Relaxed structures: In0.3125Ga0.6875As/In0.25Al0.1875Ga0.5625As on In0.25Al0.75As(001)

Each layer is strained to the substrate's lattice, and an alloy is one quasirandom cell.

Bulk In0.25Al0.1875Ga0.5625As, strained in its (001) plane (3 Al, 16 As, 9 Ga and 4 In atoms), relaxed in r2SCAN+rVV10:
32
Lattice="8.1614 0 0 0 8.1614 0 0 0 11.5047" pbc="T T T"
Ga 4.097 4.101 0.68
Ga 8.149 4.1 0.686
In 8.14 8.15 0.698
In 4.103 8.15 0.698
As 2.031 4.171 2.048
As 6.137 4.084 2.131
As 6.122 0.007 2.342
As 2.04 8.063 2.25
In 2.019 2.094 3.625
Al 6.142 2.095 3.624
Ga 2.021 6.061 3.619
Al 6.137 6.074 3.615
As 4.08 6.01 4.971
As 8.067 2.047 5.145
As 4.177 2.147 5.057
As 8.159 6.101 5.058
Ga 4.093 4.1 6.49
Ga 8.148 4.094 6.496
In 4.094 8.138 6.492
Ga 8.149 8.138 6.509
As 2.04 4.081 7.864
As 6.119 4.091 7.887
As 1.954 -0.001 7.99
As 6.211 8.151 8.016
Ga 2.024 2.089 9.323
Al 6.135 2.087 9.325
Ga 2.024 6.074 9.317
Ga 6.135 6.073 9.316
As 4.081 2.133 10.701
As 8.159 2.146 10.724
As 4.092 6.036 10.678
As 8.149 6.022 10.7

A superlattice of the two layers (5 Al, 48 As, 27 Ga and 16 In atoms), relaxed in r2SCAN:
96
Lattice="8.1614 0 0 0 8.1614 0 0 0 34.6847" pbc="T T T"
In 0.02 8.11 0.745
In 0.016 4.121 0.813
Ga 4.07 4.127 0.818
In 4.066 8.122 0.755
As 2.132 4.085 2.34
As 6.031 4.196 2.261
As 6.127 8.049 2.307
As 2.041 0.003 2.39
In 6.111 2.052 3.726
Ga 2.057 6.115 3.75
Ga 6.105 6.113 3.742
Ga 2.06 2.052 3.759
As 4.095 6.123 5.138
As 8.147 6.108 5.115
As 0.087 2.049 5.213
As 4 2.039 5.236
Ga 4.082 4.112 6.549
Ga 8.16 4.109 6.546
Ga 4.082 8.13 6.55
Ga 8.159 8.129 6.546
As 6.12 4.08 7.946
As 2.041 4.179 7.889
As 2.051 8.061 7.9
As 6.106 0.002 7.958
Ga 2.056 6.112 9.345
Ga 6.106 6.113 9.349
In 2.058 2.046 9.364
Ga 6.102 2.05 9.36
As 0.013 6.137 10.677
As 8.063 2.017 10.792
As 4.066 6.05 10.758
As 4.175 2.121 10.873
In 0.012 4.114 12.29
Ga 4.082 4.121 12.276
In 4.079 8.13 12.34
In 0.011 8.119 12.357
As 6.026 4.186 13.731
As 2.144 4.081 13.798
As 6.119 8.057 13.921
As 2.054 0.009 13.98
Ga 2.074 2.104 15.289
In 6.1 2.103 15.282
Ga 2.071 6.066 15.268
Ga 6.098 6.054 15.269
As 8.154 6.007 16.607
As 0.1 2.151 16.728
As 4.097 6.024 16.675
As 3.991 2.14 16.797
In 8.16 8.121 18.143
Ga 0.006 4.121 18.153
Ga 4.081 4.123 18.21
In 4.091 8.123 18.21
As 6.153 4.088 19.597
As 2.017 4.199 19.552
As 2.025 8.044 19.74
As 6.145 0.003 19.796
In 2.01 2.093 21.079
Al 6.15 2.093 21.075
Ga 2.013 6.066 21.121
Al 6.145 6.076 21.076
As 4.09 6.011 22.43
As 4.178 2.146 22.496
As 8.149 6.104 22.529
As 8.064 2.045 22.597
Ga 4.096 4.095 23.935
Ga 8.145 4.09 23.941
In 4.096 8.143 23.935
Ga 8.145 8.141 23.958
As 2.036 4.079 25.3
As 6.122 4.086 25.325
As 1.95 0 25.424
As 6.212 8.151 25.454
Al 6.139 2.083 26.749
Ga 2.014 6.074 26.745
Ga 6.139 6.071 26.744
Ga 2.014 2.087 26.75
As 4.081 2.13 28.093
As 4.089 6.037 28.078
As 8.145 6.027 28.139
As 8.152 2.14 28.154
Ga 4.097 4.095 29.558
Ga 8.14 4.094 29.613
In 4.104 8.155 29.583
In 8.129 8.154 29.647
As 2.054 4.157 30.928
As 6.102 4.08 31.029
As 2.066 8.078 31.151
As 6.082 0.011 31.262
In 2.066 2.106 32.53
Al 6.088 2.106 32.533
Ga 2.066 6.052 32.47
Al 6.094 6.064 32.51
As 0.02 6.08 33.803
As 8.06 2.066 33.943
As 4.058 5.997 33.915
As 4.174 2.167 34.054
